Relaxed surfaces of AlInRh2 (Fm-3m)

Miller indices refer to the conventional cell with roughly a = 6.2 Å. A slab's termination, or an adsorbate's site, needn't be the most stable one. Unless it was free, the lattice is the bulk crystal's, which may come from another functional.

A (110) slab (7 Al, 7 In and 14 Rh atoms), relaxed in r2SCAN+rVV10:
28
Lattice="4.3734 0 0 0 6.1849 0 0 0 27.4601" pbc="T T F"
In 0 3.092 6.814
Al 0 0 7.226
Rh 2.187 1.542 7.3
Rh 2.187 4.643 7.3
Al 2.187 3.092 9.286
In 2.187 0 9.395
Rh 0 1.576 9.377
Rh 0 4.609 9.377
Al 0 0 11.506
In 0 3.092 11.544
Rh 2.187 1.553 11.565
Rh 2.187 4.632 11.565
In 2.187 0 13.73
Rh 0 1.542 13.73
Al 2.187 3.092 13.73
Rh 0 4.643 13.73
Rh 2.187 1.553 15.895
In 0 3.092 15.916
Rh 2.187 4.632 15.895
Al 0 0 15.954
In 2.187 0 18.065
Rh 0 1.576 18.083
Rh 0 4.609 18.083
Al 2.187 3.092 18.174
Al 0 0 20.234
Rh 2.187 1.542 20.16
Rh 2.187 4.643 20.16
In 0 3.092 20.646

A (331) slab (16 Al, 16 In and 32 Rh atoms), relaxed in r2SCAN+rVV10:
64
Lattice="8.7467 0 0 2.1867 9.5315 0 0 0 25.6913" pbc="T T F"
In 2.188 6.175 7.439
Al 2.185 9.256 7.475
In 6.557 6.468 7.641
Rh 4.214 7.819 7.752
Rh 8.905 7.808 7.761
Rh 8.723 4.941 8.365
Rh 4.393 4.975 8.397
Al 6.571 3.553 8.645
Al 2.167 3.528 8.658
In 2.286 0.544 9.039
In 6.455 0.547 9.025
Rh 8.748 1.955 8.969
Rh 4.368 2.141 9.079
Rh 6.56 8.491 9.64
Rh 2.186 8.513 9.768
Al 4.366 7.004 10.021
Al 8.754 6.982 10.018
Rh 6.57 5.53 10.409
Rh 2.177 5.55 10.396
In 4.366 4.045 10.809
In 8.754 3.989 10.753
Rh 2.176 2.46 11.091
Rh 6.57 2.478 11.053
Al 4.369 0.97 11.359
Al 8.75 0.984 11.364
Rh 4.364 9.048 11.738
Rh 8.756 9.046 11.718
In 6.566 7.572 12.121
In 2.182 7.543 12.197
Rh 8.743 6.036 12.495
Rh 4.38 6.071 12.504
Al 2.176 4.513 12.843
Al 6.571 4.517 12.848
Rh 4.367 2.959 13.188
Rh 8.75 2.994 13.196
In 6.565 1.487 13.495
In 2.181 1.458 13.57
Rh 6.569 9.513 13.953
Rh 10.924 9.515 13.974
Al 8.743 8.046 14.327
Al 4.378 8.06 14.332
Rh 2.177 6.552 14.639
Rh 6.571 6.57 14.6
In 4.38 4.985 14.882
In 8.74 5.041 14.938
Rh 2.176 3.5 15.282
Rh 6.57 3.48 15.295
Al 4.381 2.026 15.67
Al 8.74 2.048 15.673
Rh 6.561 0.516 15.924
Rh 2.186 0.538 16.052
Rh 4.379 6.889 16.612
Rh 8.746 7.074 16.723
In 2.291 8.483 16.666
In 6.461 8.486 16.652
Al 2.176 5.477 17.046
Al 6.58 5.502 17.033
Rh 4.354 4.055 17.294
Rh 8.77 4.089 17.326
Rh 4.533 1.211 17.939
Rh 8.589 1.222 17.931
In 2.19 2.561 18.05
Al 8.749 9.306 18.216
In 6.558 2.855 18.252

A (210) slab (16 Al, 16 In and 32 Rh atoms), relaxed in r2SCAN+rVV10:
64
Lattice="6.1849 0 0 0 13.8298 0 0 0 25.4038" pbc="T T F"
In 3.092 4.035 7.175
Al 3.092 10.773 7.498
Rh 1.564 2.019 8.043
Rh 4.621 2.019 8.043
Rh 1.497 8.99 8.093
Rh 4.688 8.99 8.093
In 0 6.788 8.19
In 3.092 13.743 8.158
Al 0 0.039 8.609
Al 3.092 7.057 8.621
Rh 1.589 4.953 9.244
Rh 4.596 4.953 9.244
Rh 1.538 11.818 9.21
Rh 4.647 11.818 9.21
Al 3.092 2.758 9.911
In 0 2.893 9.892
Al 0 9.754 9.917
In 3.092 9.703 10.064
Rh 1.56 0.695 10.612
Rh 4.625 0.695 10.612
Rh 1.507 7.602 10.659
Rh 4.678 7.602 10.659
Al 3.092 12.479 11.204
In 3.092 5.547 11.324
Al 0 5.559 11.275
In 0 12.452 11.3
Rh 1.549 3.461 12.009
Rh 4.636 3.461 12.009
Rh 1.523 10.385 12.066
Rh 4.662 10.385 12.066
Al 0 1.395 12.658
In 3.092 1.381 12.676
In 0 8.3 12.728
Al 3.092 8.285 12.745
Rh 1.57 13.126 13.338
Rh 4.615 13.126 13.338
Rh 1.544 6.22 13.395
Rh 4.641 6.22 13.395
In 0 4.134 14.08
Al 3.092 4.122 14.129
In 3.092 11.058 14.104
Al 0 11.032 14.199
Rh 1.586 2.078 14.745
Rh 4.599 2.078 14.745
Rh 1.533 8.986 14.792
Rh 4.652 8.986 14.792
In 0 13.808 15.34
In 3.092 6.788 15.512
Al 0 6.923 15.493
Al 3.092 13.757 15.486
Rh 1.503 4.728 16.16
Rh 4.681 4.728 16.16
Rh 1.554 11.693 16.194
Rh 4.631 11.693 16.194
Al 0 2.624 16.783
Al 3.092 9.642 16.795
In 3.092 2.893 17.214
In 0 9.768 17.245
Rh 1.595 0.691 17.311
Rh 4.59 0.691 17.311
Rh 1.528 7.662 17.361
Rh 4.657 7.662 17.361
Al 0 12.737 17.906
In 0 5.646 18.228

A (221) slab (20 Al, 20 In and 40 Rh atoms), relaxed in r2SCAN+rVV10:
80
Lattice="8.7467 0 0 0 13.1201 0 0 0 24.6481" pbc="T T F"
Rh 2.219 1.383 7.408
In 6.444 6.521 7.538
Rh 8.738 7.745 7.474
In 2.297 6.545 7.559
Al 0.195 0.041 7.897
Al 4.235 0.006 7.901
Rh 8.739 5.031 8.318
In 4.374 10.023 8.343
Rh 4.372 5.055 8.366
In 8.728 10.172 8.41
Rh 2.219 11.623 8.427
Rh 6.495 11.63 8.377
Al 2.167 3.594 8.64
Al 6.579 3.66 8.742
Rh 6.53 8.702 9.234
Rh 4.383 2.233 9.256
Rh 8.745 2.214 9.263
Rh 2.209 8.749 9.257
In 6.559 0.787 9.564
Al 4.367 7.279 9.735
Al 0.005 7.266 9.776
In 2.196 0.741 9.871
Rh 2.195 5.841 10.277
Rh 6.551 5.839 10.291
Rh 4.399 12.364 10.317
Rh 8.716 12.365 10.297
Al 6.554 10.892 10.745
In 0.005 4.377 10.802
In 4.373 4.381 10.845
Al 2.187 10.891 10.792
Rh 4.38 9.494 11.236
Rh 2.2 2.946 11.342
Rh 6.552 2.893 11.271
Rh 8.735 9.5 11.259
Al 4.394 1.45 11.773
Al 8.728 1.442 11.771
In 2.2 8.045 11.788
In 6.545 8.053 11.783
Rh 0 6.599 12.28
Rh 6.56 13.112 12.265
Rh 4.373 6.569 12.383
Rh 2.187 13.082 12.368
Al 2.205 5.118 12.877
Al 6.54 5.11 12.875
In 4.389 11.627 12.865
In 8.733 11.635 12.861
Rh 8.734 3.614 13.306
Rh 4.381 3.667 13.377
Rh 2.198 10.18 13.39
Rh 6.553 10.186 13.413
In 2.181 2.183 13.846
In 6.561 2.179 13.803
Al 0 8.789 13.856
Al 4.379 8.788 13.903
Rh 6.535 7.316 14.331
Rh 4.382 0.721 14.358
Rh 8.738 0.719 14.371
Rh 2.217 7.316 14.351
In 8.738 5.819 14.777
Al 2.181 12.414 14.872
Al 6.566 12.401 14.913
In 4.375 5.773 15.084
Rh 2.189 4.346 15.385
Rh 6.551 4.327 15.392
Rh 8.725 10.931 15.391
Rh 4.404 10.978 15.414
Al 4.355 2.9 15.906
Al 0.02 2.966 16.008
Rh 8.714 8.057 16.221
In 2.206 9.508 16.238
Rh 2.195 1.529 16.33
Rh 6.562 1.505 16.282
Rh 4.438 8.051 16.271
In 6.559 9.657 16.305
Al 6.698 6.554 16.747
Al 1.992 6.519 16.752
In 4.49 0.039 17.11
In 8.637 0.015 17.09
Rh 8.715 5.177 17.24
Rh 2.196 11.935 17.174
